Relaxed point defects in Sc3Au5 (P4/mmm)

Each is one defect in a periodic cell, named by the atoms that it adds and removes. Nearby atoms may have rearranged, and its site needn't be the most stable one. Unless it was free, the lattice is the bulk crystal's, which may come from another functional.

One Sc vacancy (Au40Sc23), relaxed in r2SCAN:
63
Lattice="7.0451 7.0451 0 -7.0451 7.0451 0 0 0 11.9877" pbc="T T T"
Sc -0.001 3.523 0.017
Sc 3.523 3.523 0.017
Sc -3.522 7.044 0.017
Sc 0.003 7.048 0.004
Sc 3.52 7.048 0.004
Sc 7.044 7.044 0.017
Sc 0.003 10.565 0.004
Sc 3.52 10.565 0.004
Au 1.761 1.761 1.415
Au -1.761 5.284 1.438
Au 5.284 5.284 1.438
Au 1.761 8.806 1.433
Au -1.749 1.761 1.455
Au -5.284 5.296 1.455
Au 1.761 5.272 1.455
Au -1.773 8.806 1.455
Au 0.078 0.078 3.043
Au 0.078 3.444 3.043
Au 3.444 3.444 3.043
Au -3.601 7.123 3.043
Au 0.013 7.059 2.994
Au 3.509 7.059 2.994
Au 0.013 10.554 2.994
Au 3.509 10.554 2.994
Sc -1.761 5.284 4.29
Sc 5.284 5.284 4.29
Sc -1.723 1.761 4.374
Sc 1.761 5.246 4.374
Sc -5.284 5.322 4.374
Sc -1.8 8.806 4.374
Sc 1.761 8.806 4.372
Au -3.501 3.544 5.993
Au -0.142 3.665 6.022
Au 3.665 3.665 6.022
Au -3.38 6.903 6.022
Au 6.903 6.903 6.022
Au -0.021 7.024 5.993
Au 3.544 7.024 5.993
Au -0.021 10.589 5.993
Sc 1.761 1.761 7.385
Sc 1.761 5.291 7.635
Sc -1.754 8.806 7.635
Sc 1.761 8.806 7.633
Sc 5.276 8.806 7.635
Sc 1.761 12.321 7.635
Sc -1.761 5.284 7.665
Sc 5.284 5.284 7.665
Au 0.041 0.041 8.973
Au 0.041 3.481 8.973
Au 3.481 3.481 8.973
Au 0.002 7.047 9.01
Au 3.52 7.047 9.01
Au -3.564 7.087 8.973
Au 0.002 10.565 9.01
Au 3.52 10.565 9.01
Au 1.761 1.761 10.525
Au -1.748 1.761 10.564
Au -5.284 5.297 10.564
Au -1.761 5.284 10.551
Au 1.761 5.27 10.564
Au 5.284 5.284 10.551
Au -1.775 8.806 10.564
Au 1.761 8.806 10.554

One Au vacancy (Au39Sc24), relaxed in r2SCAN:
63
Lattice="7.0451 7.0451 0 -7.0451 7.0451 0 0 0 11.9877" pbc="T T T"
Sc 0.017 0.017 0.02
Sc -3.523 3.522 0.001
Sc 0.017 3.506 0.02
Sc 3.506 3.506 0.02
Sc 0 7.045 0.001
Sc 3.522 7.045 0.001
Sc -3.539 7.062 0.02
Sc 0 10.568 0.001
Au -1.726 1.761 1.442
Au 1.761 5.249 1.442
Au -5.284 5.319 1.442
Au -1.761 5.284 1.437
Au 5.284 5.284 1.437
Au -1.796 8.806 1.442
Au 1.761 8.806 1.435
Au 0.034 0.034 2.969
Au -3.522 3.523 2.982
Au 0.034 3.488 2.969
Au 3.488 3.488 2.969
Au 0 7.045 2.982
Au 3.523 7.045 2.982
Au -3.557 7.079 2.969
Au 0 10.568 2.982
Sc -1.753 1.761 4.348
Sc 1.761 1.761 4.322
Sc -5.284 5.293 4.348
Sc -1.761 5.284 4.338
Sc 1.761 5.275 4.348
Sc 5.284 5.284 4.338
Sc -1.77 8.806 4.348
Sc 1.761 8.806 4.348
Au -3.516 3.529 5.987
Au -0.015 3.538 5.999
Au 3.538 3.538 5.999
Au -3.507 7.03 5.999
Au -0.007 7.039 5.987
Au 3.529 7.039 5.987
Au 7.03 7.03 5.999
Au -0.007 10.574 5.987
Sc -1.758 1.761 7.64
Sc 1.761 1.761 7.613
Sc -5.284 5.287 7.64
Sc -1.761 5.284 7.643
Sc 1.761 5.281 7.64
Sc 5.284 5.284 7.643
Sc -1.764 8.806 7.64
Sc 1.761 8.806 7.635
Au 0.015 0.015 9.01
Au -3.522 3.523 9
Au 0.015 3.508 9.01
Au 3.508 3.508 9.01
Au 0 7.045 9
Au 3.523 7.045 9
Au -3.537 7.06 9.01
Au 0 10.568 9
Au -1.758 1.761 10.559
Au -5.284 5.287 10.559
Au -1.761 5.284 10.565
Au 1.761 5.281 10.559
Au 5.284 5.284 10.565
Au -1.764 8.806 10.559
Au 1.761 8.806 10.553
Au 1.761 1.761 10.703
